Relaxed crystal structures

Ga8BiAs7 (F-43m), relaxed in HSE06:
{"group": "F-43m", "cell": {"a": 11.533}, "sites": [["Ga", "16e", 0.1311, 0.1311, 0.1311], ["Ga", "16e", 0.6246, 0.6246, 0.6246], ["Bi", "4a", 0, 0, 0], ["As", "4b", 0.5, 0.5, 0.5], ["As", "24g", 0, 0.25, 0.25]]}

Ga8BiAs7 (F-43m), relaxed in HSEsol:
{"group": "F-43m", "cell": {"a": 11.421}, "sites": [["Ga", "16e", 0.1311, 0.1311, 0.1311], ["Ga", "16e", 0.6246, 0.6246, 0.6246], ["Bi", "4a", 0, 0, 0], ["As", "4b", 0.5, 0.5, 0.5], ["As", "24g", 0, 0.25, 0.25]]}
